Relaxed structures from a DFT study of Hf on Sn's site in SnO2 (P42/mnm)

They can include metastable forms and reference structures, such as a clean host or a free molecule. Learned potentials proposed many of the starting structures, and made any amorphous part.

A periodic cell (HfO80Sn39), relaxed in HSE06:
120
Lattice="9.5091 -4.7546 -6.3757 -4.7546 -9.5091 6.3757 -9.5091 4.7546 -6.3757" pbc="T T T"
O 0.93 -0.929 -11.14
O 1.463 -3.305 -9.559
O -1.457 -1.456 -9.568
Sn 0 0 -9.553
O -3.308 1.46 -9.56
O -3.834 -5.676 -7.97
O -0.917 -3.828 -7.971
O 3.835 -3.834 -7.968
Sn -2.375 -2.377 -7.97
Sn 2.382 -2.376 -7.969
O -3.832 -0.923 -7.97
O 0.924 -0.922 -7.965
O -5.677 0.918 -7.968
O -3.284 -8.037 -6.376
O -1.445 -6.195 -6.376
O 3.3 -6.211 -6.376
Sn -4.755 -4.754 -6.376
Sn 4.756 -4.756 -6.376
Sn 0.007 -4.748 -6.376
O -3.298 -3.299 -6.376
O 1.461 -3.297 -6.376
O 6.215 -3.303 -6.376
O -6.209 -1.458 -6.376
O -1.455 -1.455 -6.376
Sn -4.754 -0.003 -6.376
Sn 0 0 -6.376
O -8.057 1.462 -6.376
O -3.303 1.455 -6.376
O -5.685 -8.579 -4.764
O -0.922 -8.584 -4.782
O 3.83 -8.588 -4.781
Sn -7.136 -7.129 -4.777
Sn -2.367 -7.119 -4.783
Sn 2.377 -7.131 -4.782
Sn 7.121 -7.144 -4.783
O -3.834 -5.676 -4.782
O 0.924 -5.675 -4.781
O 5.676 -5.679 -4.782
O -5.679 -3.834 -4.783
O -0.917 -3.828 -4.78
O 3.835 -3.834 -4.783
Sn -7.132 -2.377 -4.782
Sn -2.376 -2.377 -4.781
Sn 2.382 -2.376 -4.782
O -8.586 -0.92 -4.783
O -3.832 -0.923 -4.781
O 0.924 -0.922 -4.786
O -5.677 0.918 -4.783
Sn -7.128 2.375 -4.777
O -1.447 -10.968 -3.185
Sn 0 -9.507 -3.188
Sn 4.75 -9.511 -3.188
O -3.298 -8.052 -3.192
O 1.454 -8.052 -3.188
O 6.208 -8.057 -3.185
O -6.218 -6.204 -3.184
O -1.454 -6.206 -3.185
O 3.3 -6.211 -3.188
Sn -9.509 -4.753 -3.188
Sn -4.759 -4.756 -3.188
Sn 0.004 -4.752 -3.188
Sn 4.754 -4.756 -3.188
O -8.055 -3.297 -3.188
O -3.301 -3.303 -3.19
O 1.463 -3.305 -3.192
O -10.963 -1.451 -3.19
O -6.209 -1.457 -3.188
O -1.457 -1.456 -3.183
Sn -9.505 0.002 -3.188
Sn -4.755 -0.001 -3.188
Sn 0 0 -3.198
O -3.308 1.46 -3.191
Sn 2.373 -11.883 -1.599
O 0.922 -10.427 -1.592
O -5.679 -8.587 -1.59
O -0.923 -8.586 -1.595
O 3.831 -8.588 -1.593
Sn -7.137 -7.132 -1.593
Sn -2.379 -7.131 -1.595
Sn 2.377 -7.132 -1.594
O -8.59 -5.674 -1.592
O -3.837 -5.68 -1.595
O 0.924 -5.675 -1.593
O -10.431 -3.83 -1.594
O -5.679 -3.834 -1.594
O -0.921 -3.832 -1.594
Sn -11.876 -2.365 -1.593
Sn -7.132 -2.377 -1.594
Sn -2.388 -2.389 -1.593
Sn 2.381 -2.38 -1.599
O -8.585 -0.92 -1.594
O -3.833 -0.924 -1.594
O 0.93 -0.929 -1.612
O -1.452 -10.964 0
O 3.302 -10.97 0
Sn -0.001 -9.505 0
O -3.3 -8.053 0
O 1.454 -8.051 0
O -10.97 -6.206 0
O -6.216 -6.212 0
O -1.457 -6.209 0
Sn -9.511 -4.753 0
Sn -4.762 -4.761 0
Sn 0 -4.754 0
O -8.055 -3.298 0
O -3.31 -3.313 0
O -1.471 -1.471 0
Hf -0.001 0 0
O 0.922 -10.427 1.593
O -5.679 -8.586 1.589
O -0.923 -8.586 1.595
Sn -7.137 -7.132 1.593
Sn -2.379 -7.131 1.595
O -8.59 -5.675 1.592
O -3.837 -5.68 1.596
O -0.921 -3.832 1.594
O -1.446 -10.968 3.185
O -3.298 -8.052 3.192
O -6.218 -6.204 3.184
O -5.685 -8.58 4.764

A periodic cell (HfO80Sn39), relaxed in DD-r2SCAN (24.3% exact exchange):
120
Lattice="9.4416 -4.7208 -6.343 -4.7208 -9.4416 6.343 -9.4416 4.7208 -6.343" pbc="T T T"
O 0.926 -0.926 -11.078
O 1.452 -3.284 -9.51
O -1.445 -1.445 -9.519
Sn 0 0 -9.503
O -3.287 1.448 -9.511
O -3.805 -5.638 -7.929
O -0.912 -3.8 -7.93
O 3.806 -3.805 -7.927
Sn -2.359 -2.361 -7.929
Sn 2.366 -2.36 -7.928
O -3.802 -0.919 -7.929
O 0.92 -0.918 -7.924
O -5.638 0.913 -7.927
O -3.259 -7.979 -6.343
O 3.278 -6.165 -6.343
O -1.432 -6.149 -6.343
Sn -4.722 -4.721 -6.343
Sn 0.008 -4.714 -6.343
Sn 4.723 -4.723 -6.343
O -3.276 -3.278 -6.343
O 1.449 -3.275 -6.343
O 6.169 -3.281 -6.343
O -6.163 -1.446 -6.343
O -1.443 -1.443 -6.343
Sn -4.72 -0.004 -6.343
Sn 0 0 -6.343
O -8.001 1.449 -6.343
O -3.282 1.442 -6.343
O -0.917 -8.522 -4.757
O 3.801 -8.526 -4.757
Sn -7.086 -7.077 -4.752
Sn -2.35 -7.068 -4.757
Sn 2.36 -7.081 -4.757
Sn 7.07 -7.094 -4.757
O -3.805 -5.638 -4.757
O 0.92 -5.637 -4.756
O 5.638 -5.641 -4.757
O -5.64 -3.805 -4.758
O -0.912 -3.8 -4.756
O 3.806 -3.805 -4.759
Sn -7.081 -2.36 -4.757
Sn -2.359 -2.361 -4.756
Sn 2.366 -2.36 -4.758
O -8.522 -0.915 -4.758
O -3.802 -0.919 -4.756
O 0.92 -0.918 -4.762
O -5.638 0.912 -4.759
Sn -7.076 2.357 -4.752
O -5.647 -8.516 -4.735
O -1.434 -10.889 -3.168
Sn 0 -9.44 -3.172
Sn 4.716 -9.444 -3.171
O -3.276 -7.997 -3.175
O 1.442 -7.996 -3.171
O 6.162 -8.003 -3.168
O -6.173 -6.158 -3.167
O -1.441 -6.16 -3.168
O 3.278 -6.166 -3.171
Sn -9.441 -4.719 -3.171
Sn -4.725 -4.723 -3.172
Sn 0.004 -4.719 -3.171
Sn 4.72 -4.723 -3.172
O -7.999 -3.276 -3.172
O -3.28 -3.282 -3.174
O 1.452 -3.284 -3.176
O -10.883 -1.439 -3.174
O -6.163 -1.445 -3.172
O -1.445 -1.445 -3.167
Sn -9.437 0.002 -3.172
Sn -4.721 -0.002 -3.171
Sn 0 0 -3.183
O -3.287 1.448 -3.174
Sn 2.355 -11.798 -1.591
O 0.917 -10.354 -1.584
O -5.641 -8.524 -1.581
O -0.919 -8.523 -1.586
O 3.801 -8.526 -1.585
Sn -7.087 -7.082 -1.585
Sn -2.363 -7.081 -1.586
Sn 2.36 -7.081 -1.586
O -8.527 -5.636 -1.584
O -3.809 -5.642 -1.587
O 0.919 -5.636 -1.584
O -10.359 -3.801 -1.586
O -5.641 -3.805 -1.586
O -0.916 -3.804 -1.586
Sn -7.081 -2.36 -1.585
Sn -2.372 -2.373 -1.585
Sn 2.365 -2.364 -1.591
Sn -11.791 -2.347 -1.585
O -8.522 -0.916 -1.586
O -3.804 -0.92 -1.586
O 0.926 -0.926 -1.607
O -1.439 -10.884 0
O 3.28 -10.89 0
Sn -0.001 -9.437 0
O -3.278 -7.998 0
O 1.442 -7.996 0
O -10.89 -6.161 0
O -6.17 -6.166 0
O -1.445 -6.163 0
Sn -9.444 -4.719 0
Sn -4.729 -4.728 0
Sn 0 -4.721 0
O -7.999 -3.277 0
O -3.289 -3.292 0
O -1.462 -1.462 0
Hf 0 0 0
O 0.917 -10.354 1.584
O -5.641 -8.524 1.581
O -0.919 -8.523 1.587
Sn -7.087 -7.082 1.585
Sn -2.363 -7.081 1.587
O -8.527 -5.636 1.584
O -3.809 -5.642 1.588
O -0.916 -3.804 1.586
O -1.434 -10.889 3.168
O -3.276 -7.997 3.176
O -6.173 -6.158 3.167
O -5.647 -8.516 4.736

A periodic cell (HfO80Sn39), relaxed in r2SCAN:
120
Lattice="9.5192 -4.7596 -6.4013 -4.7596 -9.5192 6.4013 -9.5192 4.7596 -6.4013" pbc="T T T"
O 0.931 -0.929 -11.189
O 1.462 -3.308 -9.598
O -1.456 -1.458 -9.607
Sn 0 0 -9.593
O -3.313 1.46 -9.599
O -3.836 -5.683 -8.001
O -0.92 -3.832 -8.003
O 3.837 -3.838 -8
Sn -2.378 -2.379 -8.002
Sn 2.384 -2.379 -8.001
O -3.834 -0.924 -8.002
O 0.927 -0.923 -7.998
O -5.685 0.919 -8
O -3.291 -8.048 -6.401
O -1.444 -6.202 -6.401
O 3.305 -6.217 -6.401
Sn -4.76 -4.759 -6.401
Sn 0.007 -4.753 -6.401
Sn 4.761 -4.761 -6.401
O -3.303 -3.303 -6.401
O 1.461 -3.3 -6.401
O 6.219 -3.306 -6.401
O -6.213 -1.459 -6.401
O -1.455 -1.457 -6.401
Sn -4.759 -0.003 -6.401
Sn 0 0 -6.401
O -8.067 1.462 -6.401
O -3.308 1.456 -6.401
O -5.691 -8.59 -4.788
O -0.925 -8.594 -4.801
O 3.833 -8.597 -4.8
Sn 7.129 -7.151 -4.803
Sn -7.143 -7.137 -4.796
Sn -2.37 -7.128 -4.803
Sn 2.38 -7.139 -4.801
O -3.836 -5.683 -4.801
O 0.927 -5.681 -4.8
O 5.684 -5.685 -4.801
O -5.686 -3.838 -4.801
O -0.92 -3.832 -4.799
O 3.837 -3.838 -4.802
Sn -7.14 -2.38 -4.801
Sn -2.378 -2.379 -4.8
Sn 2.384 -2.379 -4.801
O -8.593 -0.922 -4.801
O -3.834 -0.924 -4.8
O 0.927 -0.923 -4.804
O -5.685 0.919 -4.802
Sn -7.136 2.377 -4.796
O -1.447 -10.98 -3.198
Sn 0 -9.518 -3.201
Sn 4.756 -9.521 -3.2
O -3.304 -8.062 -3.206
O 1.454 -8.061 -3.2
O 6.213 -8.066 -3.198
O -6.222 -6.211 -3.197
O -1.454 -6.213 -3.198
O 3.305 -6.218 -3.2
Sn -9.519 -4.758 -3.2
Sn -4.763 -4.761 -3.201
Sn 0.004 -4.758 -3.2
Sn 4.759 -4.761 -3.201
O -8.065 -3.301 -3.201
O -3.306 -3.307 -3.203
O 1.462 -3.308 -3.204
O -10.973 -1.453 -3.203
O -6.214 -1.459 -3.201
O -1.456 -1.458 -3.195
Sn -9.516 0.002 -3.201
Sn -4.76 -0.001 -3.2
Sn 0 0 -3.209
O -3.313 1.46 -3.203
Sn 2.376 -11.896 -1.605
O 0.925 -10.438 -1.599
O -5.686 -8.596 -1.597
O -0.926 -8.595 -1.601
O 3.833 -8.597 -1.6
Sn -7.144 -7.14 -1.6
Sn -2.382 -7.14 -1.601
Sn 2.38 -7.139 -1.6
O -8.597 -5.681 -1.599
O -3.84 -5.687 -1.602
O 0.926 -5.681 -1.599
O -10.444 -3.834 -1.6
O -5.687 -3.838 -1.601
O -0.923 -3.836 -1.6
Sn -11.889 -2.368 -1.598
Sn -7.139 -2.38 -1.6
Sn -2.39 -2.391 -1.598
Sn 2.383 -2.382 -1.605
O -8.592 -0.922 -1.601
O -3.835 -0.925 -1.6
O 0.931 -0.929 -1.613
O -1.452 -10.975 0
O 3.307 -10.981 0
Sn -0.001 -9.516 0
O -3.305 -8.062 0
O 1.454 -8.06 0
O -10.979 -6.214 0
O -6.22 -6.219 0
O -1.457 -6.216 0
Sn -9.521 -4.759 0
Sn -4.767 -4.766 0
Sn 0 -4.76 0
O -8.065 -3.302 0
O -3.315 -3.317 0
O -1.469 -1.471 0
Hf 0 0 0
O 0.925 -10.438 1.599
O -5.686 -8.596 1.597
O -0.926 -8.595 1.601
Sn -7.144 -7.14 1.6
Sn -2.382 -7.14 1.602
O -8.597 -5.681 1.599
O -3.84 -5.687 1.602
O -0.923 -3.836 1.6
O -1.447 -10.979 3.198
O -3.304 -8.062 3.206
O -6.222 -6.211 3.197
O -5.691 -8.59 4.788
